Relaxed point defects in NiCa2La2O8 (P21/c)

Each is one defect in a periodic cell, named by the atoms that it adds and removes. Nearby atoms may have rearranged, and its site needn't be the most stable one. Unless it was free, the lattice is the bulk crystal's, which may come from another functional.

One O vacancy (Ca16La16Ni8O63, charge -2, atomic moments summing to 1.9 μB), loosely relaxed in r2SCAN:
103
Lattice="-3.8319 6.2121 8.5196 3.8319 6.2121 -8.5196 -12.628 0 0.0088" pbc="T T T"
O -4.174 6.09 -7.744
O 2.127 6.101 -7.732
Ca 0.058 6.879 -7.139
O -1.798 5.304 -7.027
O -8.088 5.428 -6.954
Ca -6.167 6.852 -7.02
La -3.099 6.768 -5.495
La -9.522 6.673 -5.427
O -4.924 5.036 -5.342
O 1.58 4.729 -5.207
O -0.749 6.738 -4.663
O -7.28 6.876 -4.45
Ni -4.38 3.129 -4.271
Ni -4.354 9.323 -4.19
O -1.494 5.533 -4.136
O -7.839 5.551 -4.007
O 0.286 9.418 -3.552
O 0.245 3.249 -3.501
O -6.08 3.276 -3.47
O -6.078 9.486 -3.421
O -3.954 7.687 -3.223
O -10.101 7.37 -3.146
La -5.618 5.703 -3.028
La 0.676 5.65 -2.988
Ca -8.125 2.457 -2.936
Ca -1.854 2.475 -2.894
Ca -8.17 8.687 -2.899
O -3.66 4.081 -2.756
O -9.968 10.26 -2.773
O -9.956 4.005 -2.727
Ca -1.814 8.832 -2.718
O -3.698 10.276 -2.673
Ca -8.845 5.738 -1.603
O -0.707 7.102 -1.559
O -7.001 7.178 -1.518
Ca -2.561 5.596 -1.402
La -11.344 2.54 -1.343
La -5.034 2.592 -1.297
La -11.359 8.738 -1.346
La -5.078 8.787 -1.201
O -0.705 10.335 -1.224
O -6.744 4.558 -0.985
O -0.401 4.52 -0.95
O -6.711 10.811 -0.938
O -10.931 6.312 -0.762
O -4.636 6.347 -0.756
O -2.806 2.519 -0.241
O -9.147 8.718 -0.224
Ni -6.322 0.038 0.005
O -9.234 2.385 -0.048
Ni -6.359 6.187 -0.007
Ni -0.008 6.198 -0.021
O -2.968 8.595 -0.037
Ni -12.617 0.115 0.059
O -3.526 3.748 0.26
O -9.883 9.945 0.264
O -3.584 9.894 0.408
O -10.202 3.288 0.67
O -8.104 5.996 0.737
O -1.717 6.065 0.741
O -12.259 7.859 0.896
O -5.938 1.7 0.955
O -5.991 7.825 0.97
La -1.23 9.872 1.129
La -7.625 3.642 1.274
La -1.306 3.724 1.277
La -7.608 9.904 1.3
Ca -10.101 6.917 1.368
O -5.685 5.24 1.504
O -11.943 5.294 1.521
Ca -3.797 6.791 1.49
O -2.593 2.172 2.693
O -8.944 8.405 2.735
O -2.582 8.406 2.737
Ca -4.45 3.737 2.846
Ca -4.424 9.996 2.822
Ca -10.744 10.053 2.847
O -8.879 2.17 2.853
Ca -10.723 3.853 2.951
La -13.306 6.763 2.976
La -6.999 6.759 3.023
O -2.425 4.959 3.156
O -12.77 2.905 3.343
O -8.562 4.757 3.355
O -12.801 9.173 3.434
O -6.504 9.186 3.434
O -6.491 2.956 3.525
O -11.011 6.821 3.991
O -4.731 6.84 4.002
Ni -14.5 3.117 4.187
Ni -14.504 9.309 4.239
O -5.36 5.543 4.443
O -11.729 5.602 4.526
O -14.126 7.642 5.199
O -7.671 7.459 5.34
La -3.199 5.609 5.537
La -9.45 5.703 5.572
O -10.867 7.21 7.018
O -4.497 7.201 7.009
Ca -12.704 5.607 7.126
Ca -6.338 5.681 7.061
O -14.756 6.43 7.787
O -8.452 6.393 7.758

One O vacancy (Ca16La16Ni8O63, charge +1, atomic moments summing to 0.9 μB), relaxed in r2SCAN:
103
Lattice="-3.8319 6.2121 8.5196 3.8319 6.2121 -8.5196 -12.628 0 0.0088" pbc="T T T"
O -4.221 6.034 -7.751
O 2.136 6.054 -7.717
Ca -6.274 6.857 -7.111
Ca 0.044 6.867 -7.126
O -8.08 5.289 -6.995
O -1.8 5.253 -7.039
La -3.171 6.746 -5.57
La -9.445 6.715 -5.485
O -4.76 4.747 -5.205
O 1.496 4.759 -5.247
O -0.923 6.845 -4.567
O -7.196 6.828 -4.482
Ni 1.9 3.123 -4.283
Ni -4.38 3.102 -4.238
Ni -10.713 9.287 -4.196
O -1.611 5.598 -4.057
O -7.866 5.581 -3.961
O 0.192 3.269 -3.497
O -6.103 9.496 -3.473
O -6.089 3.274 -3.445
O 0.2 9.487 -3.447
O -4.028 7.694 -3.348
La 0.591 5.672 -3.091
O -10.323 7.573 -3.139
La -5.589 5.696 -2.997
Ca -1.862 2.44 -2.869
Ca -8.183 2.458 -2.88
Ca -1.873 8.621 -2.899
O -10.04 4.108 -2.777
Ca -8.168 8.669 -2.832
O -3.679 10.266 -2.79
O -3.659 4.042 -2.731
O -10.001 10.243 -2.7
Ca -8.714 5.54 -1.497
O -0.57 7.13 -1.516
O -7 7.174 -1.51
La -11.379 2.6 -1.267
La -5.061 2.568 -1.262
Ca -2.533 5.513 -1.312
La -5.042 8.813 -1.282
La -11.435 8.899 -1.231
O -6.662 4.598 -0.963
O -0.33 4.567 -0.958
O -6.733 10.753 -0.971
O -0.358 10.806 -0.942
O -4.592 6.404 -0.792
O -9.073 2.63 -0.405
O -2.752 8.706 -0.311
O -2.825 2.449 -0.214
O -9.273 8.54 -0.109
Ni -12.62 0.021 0.018
Ni -6.307 6.24 -0.005
Ni -0.043 6.183 0.039
Ni -6.333 12.406 -0.017
O -9.788 3.849 0.132
O -3.448 9.944 0.201
O -3.516 3.69 0.299
O -9.895 9.823 0.392
O -8.037 6.072 0.76
O -5.957 1.628 0.93
O -1.815 5.99 0.885
O -12.143 7.796 0.913
O -5.942 7.888 0.946
O -12.233 1.661 0.974
La -7.577 3.661 1.247
La -1.257 3.597 1.291
La -7.596 9.818 1.255
La -1.246 9.857 1.267
Ca -3.814 6.898 1.404
O -11.869 5.253 1.486
O -5.616 5.289 1.499
Ca -10.06 6.853 1.605
O -8.959 2.194 2.716
O -2.623 8.391 2.739
O -2.618 2.129 2.816
O -8.924 8.373 2.812
Ca -4.477 9.954 2.822
Ca -10.787 3.748 2.888
Ca -4.445 3.776 2.868
Ca -10.747 9.988 2.885
La -13.302 6.74 2.98
La -6.957 6.733 3.001
O -8.641 4.786 3.28
O -6.531 2.959 3.434
O -2.252 4.689 3.362
O -12.843 2.895 3.531
O -6.52 9.142 3.465
O -12.844 9.174 3.454
O -11.053 6.841 3.993
O -4.692 6.83 3.973
Ni -8.236 3.126 4.232
O -11.749 5.604 4.506
O -5.38 5.588 4.489
O -14.168 7.694 5.2
O -7.832 7.665 5.226
La -9.484 5.693 5.517
La -3.163 5.714 5.525
O -10.86 7.149 6.996
O -4.537 7.157 7.019
Ca -6.365 5.549 7.122
Ca -12.669 5.603 7.094
O -8.452 6.349 7.72
O -14.738 6.394 7.742

One O vacancy (Ca16La16Ni8O63, charge -1, atomic moments summing to 1 μB), loosely relaxed in r2SCAN:
103
Lattice="-3.8319 6.2121 8.5196 3.8319 6.2121 -8.5196 -12.628 0 0.0088" pbc="T T T"
O -4.188 6.064 -7.698
O 2.139 6.096 -7.711
Ca -6.191 6.94 -7.1
Ca 0.066 6.883 -7.139
O -1.786 5.301 -7.038
O -8.059 5.442 -6.958
La -3.083 6.76 -5.487
La -9.51 6.665 -5.427
O 1.579 4.728 -5.213
O -4.755 4.781 -5.208
O -0.759 6.742 -4.663
O -7.21 6.838 -4.499
Ni -4.384 3.129 -4.265
Ni -4.353 9.323 -4.192
O -1.494 5.531 -4.136
O -7.809 5.539 -4.03
O 0.285 9.427 -3.553
O -6.081 3.293 -3.473
O 0.241 3.254 -3.507
O -6.077 9.49 -3.422
O -3.95 7.688 -3.223
O -10.082 7.36 -3.145
La -5.619 5.715 -2.993
La 0.681 5.659 -2.995
Ca -8.138 2.453 -2.939
Ca -1.847 2.472 -2.883
Ca -8.171 8.689 -2.908
O -3.669 4.076 -2.767
O -9.97 10.257 -2.773
O -9.957 4.011 -2.739
Ca -1.805 8.83 -2.716
O -3.702 10.291 -2.682
Ca -8.85 5.741 -1.603
O -0.701 7.101 -1.559
O -6.999 7.187 -1.513
La -11.354 2.553 -1.363
Ca -2.546 5.6 -1.407
La -5.073 2.618 -1.267
La -11.354 8.736 -1.342
La -5.063 8.794 -1.206
O -0.69 10.322 -1.209
O -0.403 4.518 -0.958
O -6.743 4.57 -0.982
O -6.716 10.818 -0.943
O -10.929 6.301 -0.759
O -4.633 6.347 -0.758
O -2.821 2.523 -0.262
O -9.155 8.699 -0.196
O -9.212 2.405 -0.097
O -2.956 8.605 -0.052
Ni -6.329 0.038 0.008
Ni -6.355 6.192 -0.004
Ni -0.006 6.193 -0.022
Ni -12.613 0.124 0.063
O -3.525 3.761 0.241
O -9.875 9.936 0.291
O -3.56 9.912 0.384
O -10.201 3.25 0.665
O -8.098 6.004 0.746
O -1.716 6.064 0.737
O -12.259 7.851 0.9
O -5.942 1.692 0.964
O -5.981 7.826 0.973
La -1.219 9.861 1.146
La -7.634 3.64 1.279
La -1.311 3.716 1.268
La -7.576 9.871 1.275
Ca -10.115 6.907 1.371
O -5.682 5.236 1.506
O -11.946 5.282 1.519
Ca -3.786 6.789 1.485
O -2.595 2.175 2.692
O -2.585 8.402 2.733
Ca -4.447 3.732 2.848
O -8.939 8.404 2.757
Ca -4.417 9.996 2.82
Ca -10.75 10.058 2.837
O -8.872 2.149 2.857
Ca -10.733 3.844 2.946
La -13.312 6.753 2.978
La -6.995 6.752 2.995
O -2.444 4.968 3.155
O -12.772 2.895 3.343
O -8.568 4.756 3.351
O -12.799 9.17 3.429
O -6.511 9.17 3.448
O -6.491 2.955 3.523
O -11.014 6.819 3.992
O -4.772 6.864 4.048
Ni -14.502 3.123 4.183
Ni -14.506 9.311 4.233
O -11.725 5.598 4.529
O -5.446 5.604 4.532
O -14.131 7.646 5.193
O -7.843 7.699 5.212
La -3.216 5.615 5.542
La -9.474 5.708 5.564
O -10.886 7.208 7.031
O -4.518 7.2 7.02
Ca -12.715 5.597 7.127
Ca -6.315 5.608 7.134
O -8.451 6.414 7.726
O -14.76 6.448 7.771

One interstitial Ca atom (Ca17La16Ni8O64, charge +2), loosely relaxed in r2SCAN:
105
Lattice="-3.8319 6.2121 8.5196 3.8319 6.2121 -8.5196 -12.628 0 0.0088" pbc="T T T"
Ni -2.372 6.197 -8.48
O 2.209 6.086 -7.804
O -4.083 5.998 -7.697
O -8.069 5.168 -7.059
Ca -6.193 6.517 -7.07
Ca 0.116 6.787 -7.11
O -1.701 5.237 -6.978
La -9.438 6.584 -5.563
La -3.11 6.722 -5.514
O -4.793 4.652 -5.266
O 1.427 4.855 -5.307
O -7.11 6.76 -4.585
Ni 1.826 3.216 -4.321
O -0.991 6.923 -4.34
Ni -10.661 9.198 -4.26
O -7.896 5.651 -3.92
O -1.702 5.703 -3.805
O -6.352 9.637 -3.721
O -6.091 3.195 -3.481
O 0.146 3.368 -3.499
O -4.133 7.749 -3.365
O 0.305 9.469 -3.443
O -10.347 7.581 -3.316
La -5.578 5.611 -3.026
La 0.645 5.728 -2.988
Ca -8.111 8.261 -2.953
Ca -1.85 2.431 -2.881
Ca -1.888 8.652 -2.862
Ca -8.208 2.494 -2.838
O -3.667 3.997 -2.801
O -10.049 4.111 -2.825
O -9.749 10.133 -2.813
O -6.953 7.097 -1.506
Ca -8.817 5.491 -1.381
Ca -2.49 5.514 -1.399
O -0.635 7.154 -1.41
La -11.352 2.569 -1.317
La -5.003 2.569 -1.261
La -5.065 8.793 -1.344
La -11.281 8.763 -1.227
O -6.623 4.545 -0.988
O -6.575 10.792 -0.956
O -0.315 10.795 -1.006
O -0.323 4.566 -0.895
O -4.542 6.371 -0.847
O -10.878 6.336 -0.726
O -9.011 2.547 -0.455
O -2.743 8.757 -0.478
O -2.724 2.498 -0.353
O -9.09 8.642 -0.185
Ni -6.242 6.177 -0.038
O -3.422 10.017 -0.009
O -9.707 3.753 0.113
Ni -12.584 6.188 0.066
O -3.412 3.738 0.169
O -9.756 9.908 0.3
O -7.933 6.005 0.76
O -1.691 6.053 0.806
O -5.88 7.834 0.912
O -12.043 1.624 0.961
O -5.818 1.622 1.015
O -12.166 7.855 1.006
La -1.29 9.898 1.144
La -7.456 3.581 1.192
La -1.261 3.577 1.224
Ca -3.798 6.86 1.321
La -7.5 9.765 1.274
Ca -10.023 6.688 1.436
O -5.524 5.225 1.466
O -11.916 5.17 1.682
Ca -10.633 3.233 2.243
O -8.842 2.041 2.633
O -2.7 8.475 2.646
O -2.648 2.136 2.76
O -8.906 8.235 2.771
Ca -10.744 9.756 2.81
Ca -4.424 3.749 2.904
La -13.439 6.991 2.898
Ca -4.486 9.965 2.868
La -6.912 6.65 2.968
O -8.681 4.72 3.109
O -12.814 2.694 3.385
O -2.036 4.694 3.357
O -12.909 9.262 3.427
O -6.558 2.982 3.471
O -6.511 9.076 3.452
O -4.607 6.746 3.937
O -11.139 6.813 4.036
Ni -8.314 3.145 4.142
Ca -12.116 4.614 4.052
Ni -8.215 9.234 4.24
O -5.309 5.528 4.488
O -12.177 6.48 5.066
O -14.37 7.819 5.115
O -7.79 7.601 5.214
La -3.063 5.67 5.509
La -9.431 5.769 5.533
O -7.645 4.117 5.632
Ca -6.315 5.584 7.032
O -4.44 7.148 6.978
O -10.725 7.176 7.114
Ca -12.564 5.519 7.251
O -14.652 6.318 7.697
O -8.351 6.37 7.74
Ni -16.367 6.192 8.478

One interstitial La atom (Ca16La17Ni8O64, charge +3), loosely relaxed in r2SCAN:
105
Lattice="-3.8319 6.2121 8.5196 3.8319 6.2121 -8.5196 -12.628 0 0.0088" pbc="T T T"
Ni -2.39 6.201 -8.499
O 2.176 6.096 -7.786
O -4.092 5.999 -7.713
Ca 0.084 6.814 -7.132
O -8.128 5.15 -7.03
O -1.708 5.238 -6.998
Ca -6.201 6.343 -7.049
La -9.498 6.59 -5.542
La -3.098 6.693 -5.524
O -4.851 4.668 -5.303
O 1.418 4.848 -5.287
O -7.137 6.822 -4.594
Ni 1.806 3.212 -4.302
O -0.997 6.912 -4.34
Ni 1.899 9.209 -4.244
O -7.959 5.785 -3.865
O -1.709 5.692 -3.806
O -6.406 9.65 -3.731
O -6.133 3.201 -3.516
O 0.127 3.357 -3.484
O -4.136 7.746 -3.357
O 0.247 9.487 -3.428
O -10.415 7.6 -3.301
La -5.614 5.621 -3.047
La 0.62 5.719 -2.965
Ca -1.879 2.435 -2.892
Ca -8.176 8.269 -2.899
Ca -8.241 2.575 -2.804
O -3.709 4.016 -2.823
O -10.077 4.12 -2.806
Ca -1.905 8.627 -2.842
O -9.829 10.153 -2.761
O -6.971 7.123 -1.493
Ca -8.845 5.528 -1.373
Ca -2.523 5.518 -1.412
O -0.669 7.154 -1.405
La -11.385 2.572 -1.313
La -5.031 2.571 -1.294
La -5.091 8.804 -1.335
La -11.339 8.775 -1.204
O -6.657 4.553 -1.011
O -6.607 10.805 -0.986
O -0.355 10.807 -0.986
O -0.359 4.564 -0.885
O -4.574 6.379 -0.86
O -10.912 6.34 -0.721
O -2.775 8.753 -0.461
O -9.038 2.546 -0.424
O -2.766 2.507 -0.356
O -9.141 8.644 -0.167
Ni -6.265 6.188 -0.043
O -3.451 10.019 -0.001
O -9.705 3.781 0.107
Ni -12.618 6.188 0.065
O -3.463 3.749 0.153
O -9.794 9.914 0.322
O -7.954 6.011 0.762
O -1.721 6.049 0.813
O -5.904 7.833 0.91
O -12.045 1.605 0.993
O -5.839 1.622 0.998
O -12.193 7.861 1.017
La -7.407 3.589 1.163
La -1.338 3.603 1.22
La -1.326 9.898 1.16
Ca -3.82 6.877 1.313
La -7.512 9.773 1.251
Ca -10.048 6.712 1.427
O -5.541 5.233 1.461
O -11.945 5.147 1.646
La -10.677 3.17 2.316
O -8.815 1.999 2.623
O -8.905 8.243 2.744
O -2.725 8.476 2.667
O -2.69 2.16 2.771
Ca -10.775 9.67 2.775
Ca -4.459 3.783 2.933
La -13.467 7.018 2.895
Ca -4.501 9.979 2.878
La -6.937 6.667 2.963
O -8.662 4.678 3.092
O -12.875 2.719 3.427
O -2.07 4.714 3.379
O -6.54 9.103 3.44
O -12.928 9.264 3.449
O -6.562 2.962 3.482
O -11.124 6.687 3.925
O -4.655 6.762 3.962
Ni -8.288 3.129 4.156
Ca -12.305 4.655 4.155
Ni -8.249 9.251 4.217
O -5.363 5.548 4.515
O -12.144 6.603 5.018
O -14.395 7.809 5.147
O -7.828 7.622 5.193
La -3.111 5.687 5.528
La -9.459 5.773 5.516
O -7.666 4.109 5.625
Ca -6.339 5.589 7.036
O -4.464 7.166 7.006
O -10.748 7.188 7.106
Ca -12.581 5.59 7.238
O -14.683 6.315 7.724
O -8.374 6.378 7.714
Ni -16.399 6.194 8.501

One interstitial La atom (Ca16La17Ni8O64, charge +2, atomic moments summing to 1 μB), loosely relaxed in r2SCAN:
105
Lattice="-3.8319 6.2121 8.5196 3.8319 6.2121 -8.5196 -12.628 0 0.0088" pbc="T T T"
O 2.179 6.101 -7.763
O -4.086 5.99 -7.727
Ca 0.076 6.833 -7.147
O -8.109 5.165 -7.007
O -1.69 5.238 -7.006
Ca -6.18 6.389 -7.04
La -9.494 6.611 -5.524
La -3.063 6.701 -5.542
O -4.865 4.685 -5.316
O 1.441 4.83 -5.263
O -7.169 6.863 -4.537
O -0.966 6.841 -4.355
Ni 1.821 3.192 -4.283
Ni 1.851 9.219 -4.25
O -1.669 5.606 -3.847
O -7.981 5.803 -3.83
O -6.143 3.205 -3.54
O 0.148 3.327 -3.461
O -4.082 7.707 -3.362
O 0.212 9.505 -3.428
O -10.467 7.619 -3.303
La -5.617 5.632 -3.055
La 0.634 5.694 -2.956
Ca -1.876 2.415 -2.895
Ca -1.891 8.625 -2.912
O -3.802 10.297 -2.856
Ca -8.232 2.586 -2.805
O -3.719 4.012 -2.833
O -10.064 4.108 -2.791
Ca -8.25 8.319 -2.815
O -9.921 10.18 -2.746
O -6.965 7.12 -1.499
Ca -2.53 5.516 -1.438
O -0.678 7.142 -1.428
La -5.072 8.8 -1.354
La -5.042 2.54 -1.323
La -11.355 2.569 -1.271
Ca -8.826 5.495 -1.345
La -11.377 8.774 -1.203
O -6.632 4.552 -1.002
O -6.596 10.773 -0.958
O -0.346 10.816 -0.958
O -0.367 4.556 -0.895
O -4.569 6.385 -0.864
O -10.908 6.332 -0.726
O -2.769 2.499 -0.374
O -8.984 2.576 -0.449
O -2.769 8.742 -0.414
O -9.128 8.654 -0.235
Ni -6.256 6.196 -0.042
Ni -12.559 12.419 0.008
Ni -6.213 12.395 0.001
O -3.469 3.74 0.133
Ni -12.624 6.174 0.052
O -3.472 9.988 0.069
O -9.692 3.753 0.16
O -9.784 9.916 0.274
O -7.948 6.011 0.767
O -1.725 6.042 0.797
O -5.845 1.6 0.936
O -5.903 7.848 0.899
O -12.047 1.619 1.022
O -12.195 7.861 1.008
La -7.377 3.578 1.196
La -1.334 3.588 1.206
La -7.508 9.779 1.24
La -1.322 9.917 1.185
Ca -3.807 6.917 1.284
Ca -10.055 6.7 1.425
O -5.523 5.271 1.463
O -11.962 5.134 1.609
La -10.644 3.212 2.469
O -8.818 1.97 2.611
O -8.902 8.258 2.711
O -2.718 8.469 2.688
O -2.711 2.163 2.76
Ca -10.763 9.68 2.755
Ca -4.415 3.838 2.902
La -13.456 7.025 2.876
Ca -4.498 10 2.902
La -6.945 6.676 2.961
O -8.647 4.663 3.134
O -12.933 2.728 3.423
O -6.371 2.899 3.359
O -2.115 4.734 3.365
O -6.54 9.114 3.433
O -12.913 9.259 3.451
O -11.099 6.614 3.831
O -4.696 6.807 4.021
Ni -8.183 3.089 4.148
Ca -12.43 4.681 4.164
Ni -8.253 9.259 4.2
O -5.398 5.585 4.563
O -10.563 3.595 4.876
O -12.087 6.657 4.95
O -7.845 7.631 5.164
O -14.37 7.787 5.169
La -9.475 5.7 5.483
La -3.133 5.704 5.546
Ca -6.35 5.552 7.046
O -4.458 7.177 7.038
O -10.752 7.144 7.074
Ca -12.572 5.575 7.232
O -14.674 6.334 7.744
O -8.366 6.359 7.696

One interstitial Ni atom (Ca16La16Ni9O64, charge +2, atomic moments summing to 1.9 μB), loosely relaxed in r2SCAN:
105
Lattice="-3.8319 6.2121 8.5196 3.8319 6.2121 -8.5196 -12.628 0 0.0088" pbc="T T T"
O 2.091 6.023 -7.743
O -4.217 6.059 -7.731
Ca -6.286 6.931 -7.135
Ca 0.039 6.883 -7.123
O -8.11 5.28 -7.047
O -1.788 5.285 -7.046
La -9.446 6.746 -5.539
La -3.114 6.737 -5.507
O 1.576 4.74 -5.196
O -4.692 4.781 -5.172
O -7.104 6.777 -4.653
O -0.836 6.806 -4.577
Ni -4.327 3.147 -4.224
Ni -10.665 9.311 -4.24
Ni -4.337 9.325 -4.219
O -7.829 5.59 -4.075
O -1.521 5.556 -4.08
O 0.243 3.249 -3.486
O -6.04 3.317 -3.452
O 0.251 9.453 -3.479
O -6.045 9.503 -3.418
O -10.214 7.644 -3.235
O -3.948 7.679 -3.245
La -5.574 5.738 -2.997
La 0.65 5.668 -3.033
Ca -8.122 2.527 -2.883
Ca -1.854 2.498 -2.869
Ca -1.844 8.704 -2.848
Ca -8.15 8.864 -2.791
O -9.977 4.061 -2.727
O -3.635 4.082 -2.717
O -9.998 10.302 -2.724
O -3.65 10.281 -2.719
Ca -8.762 5.83 -1.862
O -7.008 7.236 -1.562
O -0.707 7.141 -1.51
Ca -2.551 5.578 -1.361
La -11.42 2.497 -1.338
La -5.045 2.628 -1.261
La -11.383 8.835 -1.289
La -5.06 8.818 -1.232
O -6.779 4.598 -1.053
O -0.384 4.553 -0.971
O -0.419 10.738 -0.997
O -6.742 10.817 -0.987
O -10.902 6.318 -0.775
O -4.677 6.366 -0.747
O -9.159 2.399 -0.191
O -2.845 2.486 -0.178
O -2.873 8.638 -0.151
O -9.148 8.689 -0.187
Ni -6.423 6.197 -0.062
Ni -6.335 0.027 -0.009
Ni -0.032 6.214 -0.025
Ni -0.041 12.398 -0.032
O -3.519 3.734 0.335
Ni -10.113 5.077 0.375
O -3.566 9.868 0.382
O -9.957 9.774 0.485
O -10.064 3.27 0.615
O -8.37 5.909 0.621
O -1.694 6.024 0.807
O -12.339 1.6 0.899
O -12.331 7.839 0.907
O -6.078 7.815 0.937
O -5.942 1.661 0.952
La -7.523 3.573 1.281
La -1.237 3.602 1.263
La -1.255 9.835 1.26
La -7.546 9.889 1.275
O -11.788 5.264 1.431
O -5.755 5.251 1.447
Ca -3.834 6.894 1.406
Ca -10.162 7.388 1.527
O -8.875 2.151 2.824
O -2.575 2.156 2.78
Ca -4.428 3.773 2.844
O -2.579 8.362 2.778
O -8.861 8.454 2.842
Ca -4.422 9.991 2.846
Ca -10.735 10.165 2.941
Ca -10.714 3.749 3.013
La -13.287 6.737 3.015
La -6.988 6.737 2.991
O -8.544 4.73 3.328
O -2.247 4.719 3.316
O -6.477 2.939 3.484
O -12.788 2.953 3.495
O -12.783 9.162 3.464
O -6.465 9.158 3.477
O -4.672 6.77 3.849
O -11.004 6.856 3.97
Ni -14.5 9.316 4.268
O -5.368 5.536 4.371
O -11.672 5.6 4.471
O -14.095 7.655 5.224
O -7.795 7.692 5.238
La -9.453 5.73 5.536
La -3.19 5.669 5.484
O -4.572 7.133 6.962
O -10.861 7.225 7.018
Ca -6.384 5.591 7.127
Ca -12.68 5.71 7.082
O -14.793 6.349 7.708
O -8.46 6.398 7.722

One interstitial Ni atom (Ca16La16Ni9O64, charge -4, atomic moments summing to 3.9 μB), loosely relaxed in r2SCAN:
105
Lattice="-3.8319 6.2121 8.5196 3.8319 6.2121 -8.5196 -12.628 0 0.0088" pbc="T T T"
O -4.165 6.005 -7.753
O 2.088 6.093 -7.752
Ca 0.024 6.876 -7.111
O -8.229 5.162 -6.955
O -1.774 5.274 -6.945
Ca -6.353 6.365 -6.879
La -9.477 6.749 -5.505
La -3.077 6.856 -5.544
O -5.004 4.974 -5.364
O 1.494 4.765 -5.212
O -0.894 6.835 -4.469
O -7.252 6.867 -4.473
Ni 1.881 3.113 -4.253
Ni -4.412 3.086 -4.219
Ni -10.701 9.294 -4.243
O -7.898 5.597 -3.977
O -1.623 5.605 -3.984
O -6.116 9.429 -3.677
O 0.194 3.256 -3.482
O 0.216 9.431 -3.509
O -6.13 3.224 -3.425
O -4.021 7.678 -3.367
O -10.325 7.641 -3.29
La -5.61 5.66 -3.041
Ca -8.214 2.465 -2.913
La 0.627 5.656 -2.95
Ca -1.852 2.546 -2.757
O -10.06 4.077 -2.764
Ca -8.119 8.749 -2.821
O -3.718 4.046 -2.71
Ca -1.857 8.835 -2.728
O -10.053 10.204 -2.721
O -3.738 10.357 -2.575
O -6.99 7.13 -1.539
O -0.722 7.158 -1.476
Ca -8.802 5.56 -1.416
Ca -2.504 5.56 -1.376
O -7.237 0.997 -1.299
La -5.102 8.792 -1.297
La -11.358 2.534 -1.202
La -5.041 2.582 -1.174
La -11.411 8.75 -1.215
O -7.017 10.274 -1.227
O -0.481 4.326 -1.052
O -0.599 10.546 -1.112
O -6.581 4.635 -0.905
O -10.901 6.362 -0.788
O -4.559 6.417 -0.798
O -8.839 3.007 -0.615
O -2.788 2.474 -0.26
O -9.24 8.637 -0.099
O -2.915 8.64 -0.143
Ni -12.598 6.205 0.045
Ni -6.25 6.284 0.002
Ni -6.29 12.334 0.04
Ni -0.018 12.393 0.007
O -3.36 3.806 0.144
Ni -8.298 1.489 0.206
O -9.727 3.938 0.158
O -9.82 9.968 0.297
O -3.63 9.848 0.413
O -1.676 6.064 0.84
O -7.952 6.155 0.788
O -5.906 7.945 0.963
O -12.012 1.836 1.14
O -12.063 8.056 1.152
La -1.299 9.855 1.234
O -5.543 2.209 1.26
La -1.197 3.638 1.268
La -7.568 9.809 1.265
La -7.378 3.861 1.373
Ca -10.062 6.792 1.408
Ca -3.753 6.926 1.395
O -11.859 5.234 1.571
O -5.518 5.406 1.552
O -8.878 1.975 1.94
Ca -10.714 3.424 2.592
O -2.568 2.154 2.739
Ca -4.415 3.678 2.794
O -8.922 8.333 2.779
O -2.615 8.362 2.774
Ca -10.803 9.745 2.805
Ca -4.465 9.953 2.861
La -13.264 6.748 3.004
La -6.951 6.811 3.104
O -2.267 4.744 3.326
O -8.642 4.813 3.282
O -12.819 2.957 3.525
O -12.884 9.169 3.513
O -6.528 9.184 3.504
O -6.512 3.051 3.574
O -4.687 6.846 4.032
O -11.109 6.91 4.211
Ni -8.188 3.199 4.309
O -5.344 5.555 4.456
O -11.89 5.75 4.769
O -14.208 7.688 5.242
O -7.681 7.435 5.384
La -3.187 5.632 5.546
La -9.546 5.601 5.565
Ca -6.401 5.751 7.046
O -4.475 7.168 7.004
Ca -12.709 5.396 7.098
O -14.723 6.296 7.797
O -8.496 6.386 7.759
